Relaxed point defects in Nd2NCl2F (Ibam)

Each is one defect in a periodic cell, named by the atoms that it adds and removes. Nearby atoms may have rearranged, and its site needn't be the most stable one. Unless it was free, the lattice is the bulk crystal's, which may come from another functional.

One interstitial H atom (Cl20F10HN10Nd20, charge +1), loosely relaxed in r2SCAN:
61
Lattice="-8.7326 6.7714 -2.9433 -8.7326 -6.7714 -2.9433 -2.9109 6.7714 8.83" pbc="T T T"
F -14.57 0.01 -4.418
H -16.764 0.743 -3.872
Cl -12.891 4.28 -2.953
Nd -9.953 5.589 -2.96
Cl -10.362 -4.253 -2.946
Cl -13.287 -2.514 -2.914
Nd -10.37 -1.235 -2.947
Nd -12.903 1.219 -2.938
Cl -15.791 2.536 -2.933
Cl -10.041 2.508 -2.93
F -14.563 -0.022 -1.465
N -11.638 -0.019 -1.468
F -8.721 -0.016 -1.472
N -5.806 0.003 -1.47
F -11.573 6.784 -1.437
N -8.658 6.892 -1.449
Cl -10.022 -2.527 0.015
Nd -12.897 -1.231 0.006
Nd -7.061 -1.227 0.004
Nd -10.365 1.224 -0.021
Nd -4.533 1.224 -0.006
Cl -13.206 2.507 -0.005
Cl -7.422 2.474 0.01
Cl -16.145 4.259 0.003
Cl -10.257 4.307 -0.03
Nd -13.282 5.526 0.009
Nd -7.43 5.438 0.096
Nd -10.11 8.045 0.109
N -11.627 -0.001 1.47
F -8.716 -0.009 1.469
N -5.784 -0.007 1.474
N -14.55 6.756 1.477
F -11.645 6.77 1.493
N -8.731 6.78 1.458
Nd -10.369 -1.236 2.918
Nd -12.917 1.234 2.912
Nd -7.054 1.215 2.932
Cl -10.026 2.517 2.929
Cl -12.936 4.254 2.939
Cl -7.125 4.264 2.915
Cl -10.331 9.276 2.942
Cl -4.218 2.513 2.989
Nd -15.826 5.539 2.953
Nd -9.996 5.553 2.965
Nd -13.304 7.995 2.964
Nd -7.456 8.001 2.954
N -11.615 0.036 4.415
F -8.724 0.004 4.384
N -14.558 6.759 4.419
F -11.639 6.773 4.418
N -8.722 6.771 4.417
F -5.813 6.773 4.414
Nd -10.284 1.313 5.725
Cl -7.407 2.517 5.849
Cl -10.33 4.271 5.869
Nd -7.448 5.554 5.9
Nd -9.991 8 5.894
Cl -7.142 9.287 5.888
Cl -10.088 11.062 5.933
Cl -4.494 4.286 5.956
F -5.788 6.777 7.368

One interstitial H atom (Cl20F10HN10Nd20, charge -1), loosely relaxed in r2SCAN:
61
Lattice="-8.7326 6.7714 -2.9433 -8.7326 -6.7714 -2.9433 -2.9109 6.7714 8.83" pbc="T T T"
F -14.546 -0.009 -4.393
Nd -10.455 -1.284 -3.052
Cl -15.859 2.528 -2.974
Cl -12.943 4.286 -2.973
Cl -10.325 -4.297 -2.898
Nd -12.91 1.25 -2.93
Cl -10.026 2.538 -2.921
Nd -9.993 5.573 -2.945
N -11.668 -0.02 -1.483
F -8.715 -0.002 -1.452
N -5.823 0.017 -1.473
N -8.722 6.772 -1.472
F -14.583 0.032 -1.448
Cl -13.257 2.509 -0.081
Cl -10.039 -2.506 0.027
Nd -12.92 -1.215 -0.007
Nd -7.092 -1.205 -0.001
Nd -10.381 1.199 -0.038
Nd -4.57 1.249 -0.001
Cl -7.511 2.478 -0.009
Cl -16.158 4.267 -0.029
Cl -10.317 4.273 -0.024
Nd -7.479 5.537 0.009
Nd -13.276 5.557 0.003
Nd -9.988 8.016 -0.013
Cl -4.777 4.221 0.248
F -11.614 6.803 1.443
N -11.645 0.02 1.472
F -8.731 -0.014 1.468
N -5.817 0.018 1.465
F -2.911 0.013 1.467
N -14.529 6.75 1.48
N -8.732 6.793 1.469
Cl -12.677 4.214 2.686
Nd -10.372 -1.204 2.939
Nd -12.893 1.248 2.939
Cl -9.948 2.475 2.95
Nd -9.982 5.536 2.929
Nd -13.287 8.02 2.926
Nd -7.476 8.016 2.949
Nd -7.081 1.197 2.976
Cl -4.211 2.507 3.015
Cl -7.144 4.273 2.962
Nd -15.738 5.486 3.05
Cl -10.339 9.3 2.968
N -11.641 0.016 4.412
F -8.747 -0.004 4.393
H -14.563 4.38 4.403
F -11.649 6.761 4.386
N -8.739 6.773 4.409
F -5.82 6.785 4.414
N -14.553 6.901 4.414
Cl -7.138 9.244 5.832
Nd -10.352 1.211 5.887
Cl -7.437 2.539 5.856
Cl -10.345 4.263 5.873
Cl -4.519 4.288 5.912
Nd -7.471 5.573 5.884
Nd -10.023 7.98 5.88
Cl -10.026 11.032 5.899
F -5.821 6.793 7.356

One interstitial H atom (Cl20F10HN10Nd20, atomic moments summing to 0.5 μB), loosely relaxed in r2SCAN:
61
Lattice="-8.7326 6.7714 -2.9433 -8.7326 -6.7714 -2.9433 -2.9109 6.7714 8.83" pbc="T T T"
F -14.528 0.026 -4.414
Cl -13.251 -2.493 -2.957
Nd -10.369 -1.207 -2.957
Cl -15.837 2.536 -2.969
Cl -10.359 -4.208 -2.921
Nd -12.877 1.246 -2.939
Cl -10.012 2.488 -2.937
Cl -12.91 4.281 -2.936
Nd -9.973 5.423 -2.842
F -14.542 0.019 -1.485
N -11.627 0.006 -1.473
F -8.714 0.01 -1.478
N -5.805 0.018 -1.487
N -8.706 6.799 -1.5
Cl -10.012 -2.478 0.041
Nd -12.892 -1.242 -0.028
Nd -7.065 -1.192 -0.005
Nd -10.363 1.248 -0.02
Nd -4.541 1.241 -0.022
Cl -13.241 2.537 -0.022
Cl -7.425 2.531 -0.032
Cl -16.165 4.3 -0.023
Cl -10.333 4.282 -0.024
Nd -7.47 5.545 0
Nd -13.292 5.582 -0.012
Nd -9.979 8.021 -0.009
N -11.652 0.027 1.462
F -8.733 0.017 1.475
N -5.812 0.037 1.465
F -2.886 0.005 1.456
N -14.562 6.805 1.457
F -11.64 6.788 1.463
N -8.731 6.789 1.456
Nd -12.956 1.347 2.748
Nd -10.434 -1.193 2.929
Nd -7.09 1.261 2.928
Cl -10.024 2.534 2.917
Cl -4.191 2.525 2.944
Cl -12.946 4.294 2.921
Cl -7.104 4.278 2.931
Nd -15.801 5.571 2.933
Nd -9.973 5.555 2.936
Nd -13.287 8.013 2.931
Nd -7.484 8.028 2.916
Cl -10.333 9.311 2.937
F -8.774 0.038 4.429
N -11.694 0.146 4.425
N -14.538 6.788 4.409
F -11.626 6.786 4.404
N -8.717 6.787 4.401
F -5.817 6.801 4.369
H -12.363 0.714 4.951
Cl -10.055 11.089 5.84
Cl -7.401 2.546 5.9
Cl -10.33 4.278 5.885
Cl -4.481 4.3 5.93
Nd -7.444 5.573 5.881
Nd -9.972 8.014 5.873
Cl -7.134 9.312 5.852
Nd -10.269 1.312 5.98
F -5.795 6.81 7.347

One interstitial H atom (Cl20F10HN10Nd20, charge +1), relaxed in HSE06:
61
Lattice="-8.7326 6.7714 -2.9433 -8.7326 -6.7714 -2.9433 -2.9109 6.7714 8.83" pbc="T T T"
F -14.569 0.012 -4.42
H -16.747 0.757 -3.882
Cl -12.938 4.275 -2.955
Nd -9.929 5.615 -2.96
Cl -10.316 -4.244 -2.95
Cl -13.258 -2.519 -2.911
Nd -10.391 -1.215 -2.946
Nd -12.888 1.199 -2.94
Cl -15.84 2.539 -2.933
Cl -10.086 2.513 -2.929
F -14.566 -0.022 -1.464
N -11.64 -0.017 -1.47
F -8.721 -0.02 -1.472
N -5.805 0.003 -1.47
F -11.569 6.782 -1.436
N -8.652 6.895 -1.449
Cl -10.071 -2.544 0.023
Nd -12.878 -1.21 0.003
Nd -7.043 -1.204 0.008
Nd -10.381 1.198 -0.027
Nd -4.549 1.205 -0.007
Cl -13.16 2.517 -0.002
Cl -7.381 2.489 0.014
Cl -16.103 4.249 0.004
Cl -10.209 4.298 -0.025
Nd -13.306 5.545 0.011
Nd -7.452 5.457 0.11
Nd -10.097 8.01 0.121
N -11.627 0.002 1.466
F -8.716 -0.008 1.468
N -5.783 -0.004 1.474
N -14.55 6.759 1.479
F -11.645 6.766 1.494
N -8.733 6.775 1.469
Nd -10.385 -1.214 2.911
Nd -12.898 1.216 2.908
Nd -7.036 1.194 2.932
Cl -10.071 2.522 2.937
Cl -12.98 4.245 2.94
Cl -7.168 4.261 2.9
Cl -10.288 9.281 2.93
Cl -4.24 2.516 2.993
Nd -15.807 5.558 2.952
Nd -9.98 5.573 2.976
Nd -13.322 7.976 2.966
Nd -7.477 7.981 2.955
N -11.615 0.036 4.406
F -8.726 0.004 4.382
N -14.559 6.759 4.419
F -11.641 6.773 4.42
N -8.722 6.772 4.422
F -5.812 6.775 4.415
Nd -10.299 1.296 5.697
Cl -7.378 2.524 5.844
Cl -10.283 4.256 5.865
Nd -7.466 5.573 5.9
Nd -9.976 7.977 5.897
Cl -7.187 9.296 5.886
Cl -10.132 11.055 5.934
Cl -4.448 4.286 5.966
F -5.785 6.777 7.368

One interstitial H atom (Cl20F10HN10Nd20, atomic moments summing to 0.5 μB), loosely relaxed in HSE06:
61
Lattice="-8.7326 6.7714 -2.9433 -8.7326 -6.7714 -2.9433 -2.9109 6.7714 8.83" pbc="T T T"
F -14.515 0.048 -4.424
Cl -13.231 -2.51 -2.953
Nd -10.372 -1.186 -2.966
Cl -15.868 2.56 -2.985
Cl -10.314 -4.185 -2.901
Nd -12.881 1.207 -2.944
Cl -9.999 2.434 -2.908
Cl -12.895 4.286 -2.925
Nd -9.835 5.31 -2.703
F -14.516 0.032 -1.475
N -11.626 -0.005 -1.481
F -8.717 -0.02 -1.472
N -5.81 0.013 -1.485
N -8.687 6.828 -1.462
Cl -7.421 2.529 -0.057
Nd -12.889 -1.209 -0.034
Nd -7.06 -1.171 0.002
Nd -10.362 1.194 -0.017
Nd -4.52 1.211 -0.034
Cl -13.159 2.54 0.008
Cl -16.076 4.288 -0.036
Cl -10.339 4.306 0.025
Nd -7.513 5.527 -0.014
Nd -13.294 5.618 -0.021
Nd -9.971 8.008 -0.007
Cl -10.066 -2.485 0.066
N -11.662 0.027 1.463
F -8.728 0.02 1.471
N -5.808 0.045 1.453
F -2.904 0.04 1.47
N -14.568 6.809 1.457
F -11.656 6.801 1.476
N -8.738 6.792 1.464
Nd -12.964 1.329 2.743
Nd -7.077 1.232 2.916
Cl -10.066 2.547 2.865
Cl -13.003 4.276 2.928
Cl -7.146 4.267 2.927
Nd -15.808 5.602 2.924
Nd -9.963 5.58 2.939
Nd -13.297 7.996 2.922
Nd -7.49 7.997 2.909
Nd -10.491 -1.165 2.969
Cl -4.246 2.552 2.956
Cl -10.274 9.323 2.95
F -5.809 6.81 4.347
F -8.782 0.053 4.422
N -11.714 0.163 4.424
N -14.54 6.788 4.403
F -11.629 6.776 4.399
N -8.709 6.788 4.402
H -12.473 0.612 4.956
Cl -7.182 9.345 5.818
Cl -9.997 11.101 5.808
Cl -7.371 2.558 5.909
Cl -10.285 4.255 5.859
Nd -7.442 5.602 5.882
Nd -9.958 7.985 5.869
Nd -10.314 1.286 5.989
Cl -4.441 4.3 5.956
F -5.866 6.936 7.187

One interstitial H atom (Cl20F10HN10Nd20, charge -1), loosely relaxed in HSE06:
61
Lattice="-8.7326 6.7714 -2.9433 -8.7326 -6.7714 -2.9433 -2.9109 6.7714 8.83" pbc="T T T"
F -14.544 -0.006 -4.393
Nd -10.48 -1.273 -3.059
Cl -15.905 2.536 -2.98
Cl -12.988 4.279 -2.983
Cl -10.291 -4.28 -2.913
Nd -12.888 1.235 -2.927
Cl -10.073 2.542 -2.911
Nd -9.978 5.59 -2.945
N -11.666 -0.025 -1.485
N -5.823 0.017 -1.475
N -8.719 6.774 -1.479
F -14.586 0.044 -1.445
F -8.709 -0.008 -1.447
Cl -13.204 2.512 -0.102
Cl -10.092 -2.523 0.031
Nd -12.91 -1.195 -0.009
Nd -7.071 -1.186 0.001
Nd -10.389 1.18 -0.044
Nd -4.598 1.23 -0.001
Cl -7.493 2.47 -0.016
Cl -16.105 4.251 -0.033
Cl -10.278 4.271 -0.013
Nd -13.285 5.576 0.005
Nd -7.492 5.554 0.013
Nd -9.965 7.989 -0.013
Cl -4.791 4.226 0.273
F -11.612 6.814 1.439
N -11.642 0.021 1.468
F -8.731 -0.031 1.468
N -5.819 0.02 1.469
F -2.91 0.018 1.464
N -14.532 6.745 1.482
N -8.732 6.791 1.469
Cl -12.666 4.22 2.664
Nd -10.392 -1.185 2.937
Nd -12.866 1.23 2.938
Nd -9.97 5.552 2.925
Nd -13.308 8.006 2.922
Nd -7.074 1.179 2.98
Cl -9.967 2.466 2.956
Cl -4.263 2.509 3.036
Cl -7.183 4.271 2.951
Nd -7.499 7.991 2.951
Cl -10.292 9.309 2.972
Nd -15.719 5.498 3.055
N -11.641 0.017 4.414
F -8.755 -0.008 4.385
H -14.553 4.415 4.408
F -11.651 6.764 4.388
N -8.743 6.774 4.416
F -5.819 6.789 4.418
N -14.554 6.889 4.412
Cl -7.39 2.543 5.845
Cl -7.172 9.263 5.845
Nd -10.362 1.192 5.882
Cl -10.297 4.256 5.87
Cl -4.474 4.281 5.922
Nd -7.485 5.59 5.884
Nd -10.013 7.962 5.884
Cl -10.075 11.025 5.903
F -5.821 6.793 7.356
